Relaxed surfaces of Hf2Ta2C3 (R-3m)

Miller indices refer to the conventional cell with roughly a = 3.2 Å, c = 30.7 Å. A slab's termination, or an adsorbate's site, needn't be the most stable one. Unless it was free, the lattice is the bulk crystal's, which may come from another functional.

A (10-17) slab with H added as an adsorbate (C24HHf16Ta16), relaxed in r2SCAN with the first 28 atoms held:
57
Lattice="6.4109 0 0 -1.6027 12.1366 0 0 0 22.5463" pbc="T T F"
C 1.601 3.233 6.39
C 4.806 3.233 6.39
C -0.004 12.029 6.367
C 3.201 12.029 6.367
Hf -0.003 1.632 6.466
Hf 3.202 1.632 6.466
Ta 1.598 10.645 6.47
Ta 4.803 10.645 6.47
Hf -0.001 4.837 6.59
Hf 3.205 4.837 6.59
C 1.603 6.605 6.572
C 4.808 6.605 6.572
Ta 0.001 8.001 6.873
Ta 3.207 8.001 6.873
Ta -0.004 12.083 8.643
Ta 3.201 12.083 8.643
C -0.002 1.436 8.698
C 3.203 1.436 8.698
Hf 1.601 3.11 8.764
Hf 4.807 3.11 8.764
C -0.001 4.725 8.804
C 3.205 4.725 8.804
Hf 1.603 6.333 8.959
Hf 4.809 6.333 8.959
C 0.001 8.025 8.998
C 3.206 8.025 8.998
Ta 1.606 9.54 9.13
Ta 4.811 9.54 9.13
Ta -0.005 1.404 10.916
Ta 3.201 1.404 10.916
C 1.602 2.923 11.057
C 4.807 2.916 11.052
Hf -0.002 4.607 11.082
Hf 3.206 4.607 11.082
C 1.603 6.217 11.239
C 4.808 6.217 11.24
Hf 0.001 7.828 11.277
Hf 3.206 7.829 11.277
C 1.602 9.506 11.346
C 4.809 9.506 11.346
Ta 0.003 10.994 11.398
Ta 3.208 10.99 11.399
Ta 1.602 2.947 13.18
Ta 4.807 2.936 13.173
Hf 1.602 6.11 13.448
Hf 4.808 6.107 13.448
C 0.001 4.337 13.46
C 3.203 4.337 13.461
Ta -0.011 0.281 13.582
Ta 3.217 0.281 13.582
Hf 1.605 9.31 13.577
Hf 4.807 9.31 13.577
C 0 7.705 13.654
C 3.206 7.703 13.65
C 0.001 11.028 13.674
C 3.206 11.033 13.67
H 1.603 1.375 14.325
